Relaxed structures: Pm-3m BaZrO3(110) on Pm-3m BaSnO3(110)

1 cell of BaZrO3(110) on 1 of BaSnO3(110), with [001] along [001]; the film is strained by −1.7% and −1.7% in the plane and +1.2% along its normal. The learned potential PET-MAD placed the film on the substrate, for up to three pairs of terminations. DFT then relaxed up to 6 Å on each side of the interface, with the rest of the substrate held and the rest of the film rigid, and the same atoms of each slab alone.

The interface (14 Ba, 42 O, 7 Sn and 7 Zr atoms), relaxed in r2SCAN+rVV10:
70
Lattice="4.1233 0 0 0 5.8312 0 0 0 53.76" pbc="T T F"
O 2.063 4.471 6.539
Ba 0.001 5.684 7.548
O 0.001 2.621 7.691
Sn 2.063 2.974 7.788
O 2.062 1.304 8.987
O 2.058 4.23 9.36
O 4.123 0.017 10.618
Sn 2.061 5.826 10.623
Ba 4.121 2.889 10.669
O 2.062 1.458 12.091
O 2.062 4.373 12.091
Ba 0 0 13.549
O 0 2.916 13.549
Sn 2.062 2.916 13.549
O 2.062 1.458 15.007
O 2.062 4.373 15.007
O 0 0 16.465
Sn 2.062 0 16.465
Ba 0 2.916 16.465
O 2.062 1.458 17.923
O 2.062 4.373 17.923
Ba 0 0 19.38
O 0 2.916 19.38
Sn 2.062 2.916 19.38
O 2.062 1.458 20.838
O 2.062 4.373 20.838
O 0 0 22.294
Sn 2.062 0 22.292
Ba 4.123 2.916 22.296
O 2.062 1.45 23.752
O 2.062 4.38 23.751
Ba 0 0.001 25.193
O 0 2.915 25.208
Sn 2.062 2.916 25.208
O 2.062 1.479 26.672
O 2.062 4.353 26.671
Zr 2.062 0.001 28.155
Ba 0 2.918 28.151
O 0 5.83 28.162
O 2.062 1.449 29.655
O 2.062 4.379 29.652
Ba 0.001 0.002 31.149
O 0 2.915 31.152
Zr 2.062 2.917 31.151
O 2.062 1.458 32.649
O 2.062 4.374 32.649
O 0 0 34.151
Zr 2.062 0 34.151
Ba 0 2.916 34.151
O 2.062 1.458 35.652
O 2.062 4.374 35.652
Ba 0 0 37.153
O 0 2.916 37.153
Zr 2.062 2.916 37.153
O 2.062 1.458 38.654
O 2.062 4.374 38.654
O 0 0 40.155
Zr 2.062 0 40.155
Ba 0 2.916 40.155
O 2.062 1.458 41.656
O 2.062 4.374 41.656
Ba 0.001 0.003 43.121
O 0.001 2.893 43.172
Zr 2.062 2.951 43.17
O 2.065 1.296 44.508
O 2.06 4.282 44.753
Zr 2.062 0.22 46.161
Ba 4.122 2.973 46.185
O 0.002 5.64 46.346
O 2.062 1.825 47.219

The strained slab of Pm-3m BaZrO3(110) alone (7 Ba, 21 O and 7 Zr atoms), relaxed in r2SCAN+rVV10:
35
Lattice="4.1233 0 0 0 5.8312 0 0 0 33.6" pbc="T T F"
O 2.063 1.808 6.737
O 0.001 5.633 7.614
Ba 0.001 2.967 7.748
Zr 2.063 0.208 7.799
O 2.062 4.281 9.197
O 2.062 1.292 9.451
Ba 0 0.002 10.831
O 0 2.895 10.788
Zr 2.062 2.948 10.78
O 2.062 1.458 12.296
O 2.062 4.374 12.296
O 0 0 13.797
Zr 2.062 0 13.797
Ba 0 2.916 13.797
O 2.062 1.458 15.299
O 2.062 4.374 15.299
Ba 0 0 16.8
O 0 2.916 16.8
Zr 2.062 2.916 16.8
O 2.062 1.458 18.301
O 2.062 4.374 18.301
O 0 0 19.802
Zr 2.062 0 19.802
Ba 0 2.916 19.802
O 2.062 1.458 21.303
O 2.062 4.374 21.303
Ba 0.002 0.004 22.768
O 0.001 2.893 22.819
Zr 2.062 2.951 22.817
O 2.065 1.296 24.155
O 2.061 4.282 24.4
Zr 2.063 0.22 25.808
Ba 4.122 2.973 25.832
O 0.002 5.641 25.993
O 2.062 1.826 26.866
